Relaxed structures from a DFT study of Fe on B's site at the coherent twin boundary on (111) in BN (F-43m)

They can include metastable forms and reference structures, such as a clean host or a free molecule. Learned potentials proposed many of the starting structures, and made any amorphous part.

A guest at one site (B191FeN192, net moment 5 μB), relaxed in r2SCAN:
384
Lattice="7.6573 -4.4209 0 0 8.8419 0 0 0 33.382" pbc="T T T"
N 6.344 -2.201 1.539
N 2.552 -0.225 1.457
N 0.006 0.003 1.537
N 5.099 0.003 1.537
N 7.631 0.027 1.539
N 6.418 2.22 1.539
N 1.081 2.323 1.457
N 4.024 2.323 1.457
N 2.552 4.414 1.537
N 5.132 4.448 1.539
N 1.266 6.595 1.539
N 3.839 6.595 1.539
B 5.105 -2.947 2.062
B 7.611 -2.929 2.053
B 3.836 -0.786 2.053
B 6.368 -0.729 2.063
Fe 2.552 1.473 2.077
B 5.152 1.491 2.053
B 1.237 3.715 2.053
B 3.868 3.715 2.053
B 6.394 3.692 2.063
B 0 5.894 2.062
B 2.552 5.879 2.063
B 1.269 8.055 2.053
N 5.105 -2.947 3.637
N 7.656 -2.943 3.637
N 3.826 -0.74 3.637
N 6.377 -0.735 3.634
N 5.106 1.478 3.637
N 1.272 3.683 3.637
N 3.833 3.683 3.637
N 6.385 3.686 3.634
N 0 5.894 3.637
N 2.552 5.89 3.634
N 1.279 8.102 3.637
N 2.553 1.473 3.886
B 6.38 -3.684 4.16
B 5.105 -1.475 4.16
B 7.655 -1.472 4.159
B 1.264 0.729 4.213
B 3.841 0.729 4.214
B 6.382 0.737 4.16
B 5.108 2.949 4.159
B 2.552 2.962 4.213
B 1.275 5.158 4.16
B 3.83 5.158 4.16
B 0 7.367 4.16
B 2.552 7.365 4.159
N 2.552 -1.474 5.727
N 5.107 -1.475 5.728
N 6.383 0.735 5.728
N 0 2.947 5.727
N 5.105 2.947 5.727
N 7.655 2.946 5.728
N 1.276 5.16 5.728
N 3.829 5.16 5.728
N 6.379 5.156 5.728
N 1.256 0.725 5.765
N 3.849 0.725 5.765
N 2.552 2.97 5.765
B 3.83 -2.21 6.248
B 6.381 -2.212 6.248
B 6.381 2.209 6.248
B 0.001 4.422 6.248
B 5.104 4.422 6.248
B 1.275 6.632 6.248
B 2.552 -0.006 6.265
B 5.114 -0.006 6.265
B 1.271 2.213 6.265
B 3.834 2.213 6.265
B 2.552 4.432 6.265
B 7.648 4.415 6.265
N 3.829 -2.21 7.813
N 6.382 -2.212 7.813
N 2.552 -0.003 7.821
N 5.111 -0.004 7.822
N 1.274 2.211 7.821
N 3.831 2.211 7.821
N 6.381 2.209 7.813
N 0.001 4.421 7.813
N 2.552 4.428 7.822
N 5.104 4.421 7.813
N 7.651 4.417 7.822
N 1.276 6.632 7.813
B 5.105 -2.947 8.337
B 7.655 -2.949 8.342
B 3.831 -0.739 8.342
B 6.384 -0.739 8.341
B 2.552 1.473 8.342
B 5.107 1.472 8.342
B 1.276 3.687 8.342
B 3.829 3.687 8.342
B 6.378 3.682 8.341
B 0 5.894 8.337
B 2.552 5.898 8.341
B 1.274 8.103 8.342
N 5.105 -2.947 9.913
N 3.83 -0.737 9.915
N 6.383 -0.738 9.915
N -0.001 1.473 9.915
N 2.552 1.473 9.915
N 5.106 1.473 9.915
N 1.276 3.685 9.915
N 3.829 3.685 9.915
N 6.379 3.683 9.915
N 0 5.894 9.913
N 2.552 5.896 9.915
N 1.275 8.104 9.915
B 3.829 -2.21 10.437
B 6.381 -2.211 10.437
B 2.552 -0.001 10.437
B 5.106 -0.001 10.437
B 1.276 2.21 10.437
B 3.829 2.21 10.437
B 6.381 2.21 10.437
B 0 4.421 10.437
B 2.552 4.422 10.437
B 5.105 4.421 10.437
B 7.656 4.42 10.437
B 1.276 6.631 10.437
N 3.829 -2.211 11.997
N 6.381 -2.211 11.997
N 0 0 11.997
N 2.552 0 11.996
N 5.105 0 11.997
N 1.276 2.21 11.996
N 3.829 2.21 11.996
N 6.381 2.21 11.997
N 0 4.421 11.997
N 2.552 4.421 11.997
N 5.105 4.421 11.997
N 1.276 6.631 11.997
B 6.381 -3.684 12.517
B 2.552 -1.474 12.516
B 5.105 -1.474 12.517
B 1.276 0.737 12.516
B 3.829 0.737 12.516
B 6.381 0.737 12.517
B 0 2.947 12.516
B 2.552 2.947 12.516
B 5.105 2.947 12.516
B 1.276 5.158 12.517
B 3.829 5.158 12.517
B 0 7.368 12.517
N 6.381 -3.684 14.077
N 2.552 -1.474 14.077
N 5.105 -1.474 14.077
N 1.276 0.737 14.077
N 3.829 0.737 14.077
N 6.381 0.737 14.077
N 0 2.947 14.077
N 2.552 2.947 14.077
N 5.105 2.947 14.077
N 1.276 5.158 14.077
N 3.829 5.158 14.077
N 0 7.368 14.077
B 5.105 -2.948 14.597
B 1.276 -0.737 14.597
B 3.829 -0.737 14.597
B 6.381 -0.737 14.597
B 0 1.473 14.597
B 2.552 1.473 14.597
B 5.105 1.473 14.597
B 1.276 3.684 14.597
B 3.829 3.684 14.597
B 6.381 3.684 14.597
B 0 5.894 14.597
B 2.552 5.894 14.597
N 5.105 -2.948 16.158
N 1.276 -0.737 16.158
N 3.829 -0.737 16.158
N 6.381 -0.737 16.158
N 0 1.473 16.158
N 2.552 1.473 16.158
N 5.105 1.473 16.158
N 1.276 3.684 16.158
N 3.829 3.684 16.158
N 6.381 3.684 16.158
N 0 5.894 16.158
N 2.552 5.894 16.158
B 3.829 -2.211 16.677
B 6.381 -2.211 16.677
B 0 0 16.677
B 2.552 0 16.677
B 5.105 0 16.677
B 1.276 2.21 16.677
B 3.829 2.21 16.677
B 6.381 2.21 16.677
B 0 4.421 16.677
B 2.552 4.421 16.677
B 5.105 4.421 16.677
B 1.276 6.631 16.677
N 3.829 -2.211 18.238
N 6.381 -2.211 18.238
N 0 0 18.238
N 2.552 0 18.238
N 5.105 0 18.238
N 1.276 2.21 18.238
N 3.829 2.21 18.238
N 6.381 2.21 18.238
N 0 4.421 18.238
N 2.552 4.421 18.238
N 5.105 4.421 18.238
N 1.276 6.631 18.238
B 6.381 -3.684 18.758
B 2.552 -1.474 18.758
B 5.105 -1.474 18.758
B 1.276 0.737 18.758
B 3.829 0.737 18.758
B 6.381 0.737 18.758
B 0 2.947 18.758
B 2.552 2.947 18.758
B 5.105 2.947 18.758
B 1.276 5.158 18.758
B 3.829 5.158 18.758
B 0 7.368 18.758
N 6.381 -3.684 20.319
N 2.552 -1.474 20.319
N 5.105 -1.474 20.319
N 1.276 0.737 20.319
N 3.829 0.737 20.319
N 6.381 0.737 20.319
N 0 2.947 20.319
N 2.552 2.947 20.319
N 5.105 2.947 20.319
N 1.276 5.158 20.319
N 3.829 5.158 20.319
N 0 7.368 20.319
B 5.105 -2.948 20.838
B 1.276 -0.737 20.838
B 3.829 -0.737 20.838
B 6.381 -0.737 20.838
B 0 1.473 20.838
B 2.552 1.473 20.838
B 5.105 1.473 20.838
B 1.276 3.684 20.838
B 3.829 3.684 20.838
B 6.381 3.684 20.838
B 0 5.894 20.838
B 2.552 5.894 20.838
N 5.105 -2.947 22.399
N 1.276 -0.737 22.399
N 3.829 -0.737 22.399
N 6.381 -0.737 22.399
N 0 1.473 22.399
N 2.552 1.473 22.399
N 5.105 1.473 22.399
N 1.276 3.684 22.399
N 3.829 3.684 22.399
N 6.381 3.684 22.399
N 0 5.894 22.399
N 2.552 5.894 22.399
B 3.829 -2.211 22.919
B 6.381 -2.211 22.919
B 0 0 22.919
B 2.552 0 22.919
B 5.105 0 22.919
B 1.276 2.21 22.919
B 3.829 2.21 22.919
B 6.381 2.21 22.919
B 0 4.421 22.919
B 2.552 4.421 22.919
B 5.105 4.421 22.919
B 1.276 6.631 22.919
N 3.829 -2.211 24.479
N 6.381 -2.211 24.479
N 0 0 24.479
N 2.552 0 24.479
N 5.105 0 24.479
N 1.276 2.21 24.479
N 3.829 2.21 24.479
N 6.381 2.21 24.479
N 0 4.421 24.479
N 2.552 4.421 24.479
N 5.105 4.421 24.479
N 1.276 6.631 24.479
B 6.381 -3.684 25.003
B 2.552 -1.474 25.003
B 5.105 -1.474 25.003
B 1.276 0.737 25.003
B 3.829 0.737 25.003
B 6.381 0.737 25.003
B 0 2.947 25.003
B 2.552 2.947 25.003
B 5.105 2.947 25.003
B 1.276 5.158 25.003
B 3.829 5.158 25.003
B 0 7.368 25.003
N 6.381 -3.684 26.577
N 2.552 -1.474 26.577
N 5.105 -1.474 26.577
N 1.277 0.737 26.576
N 3.828 0.737 26.576
N 6.381 0.737 26.577
N 0 2.947 26.577
N 2.552 2.947 26.576
N 5.105 2.947 26.577
N 1.276 5.157 26.577
N 3.829 5.157 26.577
N 0 7.368 26.577
B 3.829 -2.211 27.099
B 6.381 -2.211 27.099
B 0.001 0 27.098
B 2.552 0 27.099
B 5.104 0 27.098
B 1.276 2.21 27.099
B 3.828 2.21 27.099
B 6.381 2.21 27.099
B 0 4.421 27.099
B 2.552 4.42 27.098
B 5.105 4.421 27.099
B 1.276 6.631 27.099
N 3.829 -2.211 28.659
N 6.381 -2.21 28.659
N 0.001 0.001 28.657
N 2.552 0 28.66
N 5.104 0.001 28.657
N 1.276 2.21 28.66
N 3.828 2.21 28.66
N 6.382 2.211 28.659
N -0.001 4.421 28.659
N 2.552 4.419 28.657
N 5.105 4.421 28.659
N 1.276 6.631 28.659
B 5.105 -2.947 29.18
B 1.276 -0.737 29.179
B 3.828 -0.737 29.179
B 6.378 -0.735 29.177
B 0 1.474 29.179
B 2.552 1.473 29.181
B 5.105 1.474 29.179
B 1.276 3.684 29.179
B 3.829 3.684 29.179
B 6.384 3.686 29.177
B 0 5.894 29.18
B 2.552 5.891 29.177
N 5.105 -2.947 30.743
N 1.277 -0.738 30.74
N 3.828 -0.738 30.74
N 6.374 -0.733 30.735
N -0.001 1.475 30.74
N 2.552 1.473 30.745
N 5.105 1.475 30.74
N 1.275 3.684 30.74
N 3.83 3.684 30.74
N 6.388 3.688 30.735
N 0 5.894 30.743
N 2.552 5.886 30.735
B 6.384 -3.681 31.261
B 5.101 -1.473 31.261
B 7.646 -1.467 31.25
B 1.276 0.736 31.263
B 3.829 0.736 31.263
B 6.378 0.739 31.261
B 2.552 2.948 31.263
B 5.116 2.954 31.25
B 1.275 5.154 31.261
B 3.83 5.154 31.261
B 0.004 7.369 31.261
B 2.552 7.355 31.25
N 6.385 -3.678 32.827
N 5.098 -1.473 32.827
N 7.633 -1.459 32.797
N 1.274 0.735 32.829
N 3.831 0.735 32.829
N 6.377 0.743 32.827
N 2.552 2.95 32.829
N 5.13 2.961 32.797
N 1.273 5.151 32.827
N 3.832 5.151 32.827
N 2.552 7.339 32.797
N 0.007 7.368 32.827
B 6.369 -2.204 33.346
B 2.552 -0.044 33.323
B 7.646 0.007 33.346
B 1.238 2.232 33.323
B 3.867 2.232 33.323
B 6.393 2.217 33.346
B 5.117 4.428 33.346
B 1.276 6.617 33.346
B 3.829 6.617 33.346
B 0.003 0.001 33.352
B 5.102 0.001 33.352
B 2.552 4.418 33.352

A guest at one site (B191FeN192, net moment 5 μB), relaxed in r2SCAN:
384
Lattice="7.6573 -4.4209 0 0 8.8419 0 0 0 33.382" pbc="T T T"
N 6.381 -2.21 1.53
N 0.001 0 1.527
N 2.552 0 1.53
N 5.104 0 1.527
N 1.277 2.21 1.53
N 3.828 2.21 1.53
N 6.382 2.21 1.53
N 0 4.421 1.53
N 2.552 4.419 1.527
N 5.105 4.421 1.53
N 1.276 6.63 1.53
N 3.829 6.63 1.53
B 1.276 -0.737 2.049
B 3.828 -0.737 2.049
B 6.378 -0.735 2.047
B 0 1.473 2.049
B 5.105 1.473 2.049
B 1.276 3.684 2.049
B 3.829 3.684 2.049
B 6.384 3.686 2.047
B 2.552 5.891 2.047
B 5.105 -2.948 2.05
B 2.552 1.473 2.051
B 0 5.894 2.05
N 5.105 -2.948 3.613
N 1.277 -0.738 3.61
N 3.828 -0.738 3.61
N 6.374 -0.733 3.605
N 0 1.475 3.61
N 2.552 1.473 3.615
N 5.105 1.475 3.61
N 1.275 3.683 3.61
N 3.83 3.683 3.61
N 6.388 3.688 3.605
N 0 5.894 3.613
N 2.552 5.886 3.605
B 6.384 -3.682 4.131
B 5.101 -1.473 4.131
B 7.646 -1.467 4.121
B 1.276 0.736 4.133
B 3.829 0.736 4.133
B 6.378 0.739 4.131
B 2.552 2.947 4.133
B 5.116 2.954 4.121
B 1.275 5.154 4.131
B 3.83 5.154 4.131
B 0.004 7.369 4.131
B 2.552 7.355 4.121
N 6.385 -3.678 5.697
N 5.098 -1.473 5.697
N 7.633 -1.46 5.667
N 1.274 0.735 5.7
N 3.831 0.735 5.7
N 6.377 0.743 5.697
N 2.552 2.95 5.7
N 5.129 2.961 5.667
N 1.273 5.151 5.697
N 3.832 5.151 5.697
N 2.552 7.34 5.667
N 0.007 7.368 5.697
B 6.369 -2.204 6.216
B 0.003 0.002 6.222
B 2.552 -0.044 6.194
B 5.102 0.002 6.222
B 7.645 0.007 6.216
B 1.239 2.232 6.194
B 3.866 2.232 6.194
B 6.394 2.217 6.216
B 2.552 4.417 6.222
B 5.117 4.428 6.216
B 1.276 6.617 6.216
B 3.829 6.617 6.216
N 2.552 -0.224 7.71
N 1.082 2.322 7.71
N 4.023 2.322 7.71
N 6.344 -2.2 7.79
N 0.007 0.004 7.789
N 5.098 0.004 7.789
N 7.63 0.027 7.79
N 6.418 2.221 7.79
N 2.552 4.413 7.789
N 5.132 4.448 7.79
N 1.267 6.594 7.79
N 3.838 6.594 7.79
B 5.105 -2.948 8.317
B 7.611 -2.926 8.309
B 3.833 -0.788 8.308
B 6.367 -0.729 8.318
Fe 2.552 1.473 8.344
B 5.151 1.495 8.308
B 1.234 3.713 8.309
B 3.871 3.713 8.308
B 6.395 3.692 8.318
B 0 5.894 8.317
B 2.552 5.878 8.318
B 1.272 8.054 8.308
N 5.105 -2.948 9.904
N 7.656 -2.942 9.904
N 3.825 -0.741 9.904
N 6.377 -0.735 9.901
N 5.106 1.479 9.904
N 1.271 3.682 9.904
N 3.834 3.682 9.904
N 6.385 3.686 9.901
N 0 5.894 9.904
N 2.552 5.89 9.901
N 1.28 8.101 9.904
N 2.552 1.473 10.15
B 6.378 -2.208 10.43
B 0.002 0.001 10.425
B 5.103 0.001 10.425
B 7.653 0.001 10.43
B 6.384 2.213 10.43
B 2.552 4.418 10.425
B 5.109 4.422 10.43
B 1.277 6.627 10.43
B 3.828 6.627 10.43
B 2.552 -0.018 10.487
B 1.261 2.219 10.487
B 3.844 2.219 10.487
N 6.378 -2.208 11.997
N 0.002 0.001 11.994
N 2.552 -0.023 12.036
N 5.103 0.001 11.994
N 7.653 0.001 11.997
N 1.256 2.222 12.036
N 3.848 2.222 12.036
N 6.384 2.213 11.997
N 2.552 4.418 11.994
N 5.109 4.422 11.997
N 1.277 6.627 11.997
N 3.828 6.627 11.997
B 6.382 -3.682 12.517
B 5.103 -1.474 12.517
B 7.647 -1.468 12.535
B 1.272 0.734 12.535
B 3.833 0.734 12.535
B 6.38 0.739 12.517
B 2.552 2.952 12.535
B 5.115 2.953 12.535
B 1.275 5.156 12.517
B 3.83 5.156 12.517
B 0.002 7.368 12.517
B 2.552 7.357 12.535
N 6.382 -3.683 14.082
N 5.103 -1.474 14.082
N 7.651 -1.47 14.092
N 1.274 0.735 14.091
N 3.831 0.735 14.091
N 6.38 0.738 14.082
N 2.552 2.949 14.091
N 5.112 2.951 14.092
N 1.276 5.156 14.082
N 3.829 5.156 14.082
N 0.002 7.368 14.082
N 2.552 7.36 14.092
B 5.105 -2.948 14.602
B 7.655 -2.946 14.608
B 3.829 -0.74 14.608
B 6.378 -0.735 14.606
B 2.552 1.473 14.608
B 5.107 1.475 14.608
B 1.274 3.685 14.608
B 3.831 3.685 14.608
B 6.384 3.686 14.606
B 0 5.894 14.602
B 2.552 5.891 14.606
B 1.276 8.102 14.608
N 5.105 -2.948 16.165
N 7.656 -2.947 16.168
N 3.829 -0.738 16.168
N 6.379 -0.736 16.167
N 2.552 1.473 16.168
N 5.106 1.474 16.168
N 1.275 3.684 16.168
N 3.83 3.684 16.168
N 6.383 3.685 16.167
N 0 5.894 16.165
N 2.552 5.892 16.167
N 1.276 8.104 16.168
B 6.38 -2.21 16.686
B 0 0 16.688
B 2.552 -0.001 16.687
B 5.104 0 16.688
B 7.656 0 16.686
B 1.276 2.21 16.687
B 3.829 2.21 16.687
B 6.382 2.211 16.686
B 2.552 4.42 16.688
B 5.106 4.421 16.686
B 1.276 6.63 16.686
B 3.829 6.63 16.686
N 3.829 -2.211 18.248
N 6.381 -2.211 18.248
N 0 0 18.248
N 2.552 0 18.248
N 5.105 0 18.248
N 1.276 2.21 18.248
N 3.829 2.21 18.248
N 6.382 2.21 18.248
N 0 4.421 18.248
N 2.552 4.42 18.248
N 5.105 4.421 18.248
N 1.276 6.631 18.248
B 6.381 -3.684 18.768
B 2.552 -1.474 18.767
B 5.105 -1.474 18.768
B 1.276 0.737 18.768
B 3.829 0.737 18.768
B 6.381 0.737 18.768
B 0 2.947 18.767
B 2.552 2.947 18.768
B 5.105 2.947 18.767
B 1.276 5.157 18.768
B 3.829 5.157 18.768
B 0 7.368 18.768
N 6.381 -3.684 20.328
N 2.552 -1.474 20.328
N 5.105 -1.474 20.328
N 1.276 0.737 20.329
N 3.829 0.737 20.329
N 6.381 0.737 20.328
N 0 2.947 20.328
N 2.552 2.947 20.329
N 5.105 2.947 20.328
N 1.276 5.157 20.328
N 3.829 5.157 20.328
N 0 7.368 20.328
B 5.105 -2.948 20.848
B 1.276 -0.737 20.848
B 3.829 -0.737 20.848
B 6.381 -0.737 20.848
B 0 1.473 20.848
B 2.552 1.473 20.848
B 5.105 1.473 20.848
B 1.276 3.684 20.848
B 3.829 3.684 20.848
B 6.381 3.684 20.848
B 0 5.894 20.848
B 2.552 5.894 20.848
N 5.105 -2.948 22.409
N 1.276 -0.737 22.409
N 3.829 -0.737 22.409
N 6.381 -0.737 22.409
N 0 1.473 22.409
N 2.552 1.473 22.409
N 5.105 1.473 22.409
N 1.276 3.684 22.409
N 3.829 3.684 22.409
N 6.381 3.684 22.409
N 0 5.894 22.409
N 2.552 5.894 22.409
B 3.829 -2.211 22.929
B 6.381 -2.211 22.929
B 0 0 22.929
B 2.552 0 22.929
B 5.105 0 22.929
B 1.276 2.21 22.929
B 3.829 2.21 22.929
B 6.381 2.21 22.929
B 0 4.421 22.929
B 2.552 4.421 22.929
B 5.105 4.421 22.929
B 1.276 6.631 22.929
N 3.829 -2.211 24.489
N 6.381 -2.211 24.489
N 0 0 24.489
N 2.552 0 24.489
N 5.105 0 24.489
N 1.276 2.21 24.489
N 3.829 2.21 24.489
N 6.381 2.21 24.489
N 0 4.421 24.489
N 2.552 4.421 24.489
N 5.105 4.421 24.489
N 1.276 6.631 24.489
B 6.381 -3.684 25.013
B 2.552 -1.474 25.013
B 5.105 -1.474 25.013
B 1.276 0.737 25.013
B 3.829 0.737 25.013
B 6.381 0.737 25.013
B 0 2.947 25.013
B 2.552 2.947 25.013
B 5.105 2.947 25.013
B 1.276 5.157 25.013
B 3.829 5.157 25.013
B 0 7.368 25.013
N 6.381 -3.684 26.587
N 2.552 -1.474 26.587
N 5.105 -1.474 26.587
N 1.276 0.737 26.587
N 3.829 0.737 26.587
N 6.381 0.737 26.587
N 0 2.947 26.587
N 2.552 2.947 26.587
N 5.105 2.947 26.587
N 1.276 5.157 26.587
N 3.829 5.157 26.587
N 0 7.368 26.587
B 3.829 -2.211 27.109
B 6.381 -2.211 27.109
B 0 0 27.109
B 2.552 0 27.109
B 5.105 0 27.109
B 1.276 2.21 27.109
B 3.829 2.21 27.109
B 6.381 2.21 27.109
B 0 4.421 27.109
B 2.552 4.421 27.109
B 5.105 4.421 27.109
B 1.276 6.631 27.109
N 3.829 -2.211 28.669
N 6.381 -2.211 28.669
N 0 0 28.669
N 2.552 0 28.669
N 5.105 0 28.669
N 1.276 2.21 28.669
N 3.829 2.21 28.669
N 6.381 2.21 28.669
N 0 4.421 28.669
N 2.552 4.421 28.669
N 5.105 4.421 28.669
N 1.276 6.631 28.669
B 5.105 -2.948 29.189
B 1.276 -0.737 29.189
B 3.829 -0.737 29.189
B 6.381 -0.737 29.189
B 0 1.473 29.189
B 2.552 1.473 29.189
B 5.105 1.473 29.189
B 1.276 3.684 29.189
B 3.829 3.684 29.189
B 6.381 3.684 29.189
B 0 5.894 29.189
B 2.552 5.894 29.189
N 5.105 -2.948 30.75
N 1.276 -0.737 30.75
N 3.829 -0.737 30.75
N 6.381 -0.737 30.75
N 0 1.473 30.75
N 2.552 1.473 30.749
N 5.105 1.473 30.75
N 1.276 3.684 30.75
N 3.829 3.684 30.75
N 6.381 3.684 30.75
N 0 5.894 30.75
N 2.552 5.894 30.75
B 6.381 -3.684 31.27
B 2.552 -1.474 31.27
B 5.105 -1.474 31.27
B 1.276 0.737 31.269
B 3.829 0.737 31.269
B 6.381 0.737 31.27
B 0 2.947 31.27
B 2.552 2.947 31.269
B 5.105 2.947 31.27
B 1.276 5.157 31.27
B 3.829 5.157 31.27
B 0 7.368 31.27
N 6.381 -3.684 32.83
N 2.552 -1.474 32.831
N 5.105 -1.474 32.83
N 1.277 0.737 32.83
N 3.828 0.737 32.83
N 6.381 0.737 32.83
N 0 2.947 32.831
N 2.552 2.947 32.83
N 5.105 2.947 32.831
N 1.276 5.157 32.83
N 3.829 5.157 32.83
N 0 7.368 32.83
B 0.001 0 33.349
B 5.104 0 33.349
B 2.552 4.42 33.349
B 3.829 -2.211 33.35
B 6.381 -2.211 33.35
B 2.552 0 33.35
B 1.276 2.21 33.35
B 3.829 2.21 33.35
B 6.381 2.21 33.35
B 0 4.421 33.35
B 5.105 4.421 33.35
B 1.276 6.631 33.35
